Relaxed structures: bilayer HfS3

The layers stand free in vacuum.

One layer alone (2 Hf and 6 S atoms), relaxed in r2SCAN+rVV10:
8
Lattice="3.5942 0 0 0 5.1071 0 0 0 29.16" pbc="T T F"
S 2.696 1.035 16.107
S 2.696 3.116 16.108
Hf 0.899 2.076 17.661
S 0.899 4.629 18.567
S 2.696 2.076 19.515
Hf 2.696 4.629 20.42
S 0.899 0.562 21.974
S 0.899 3.589 21.974
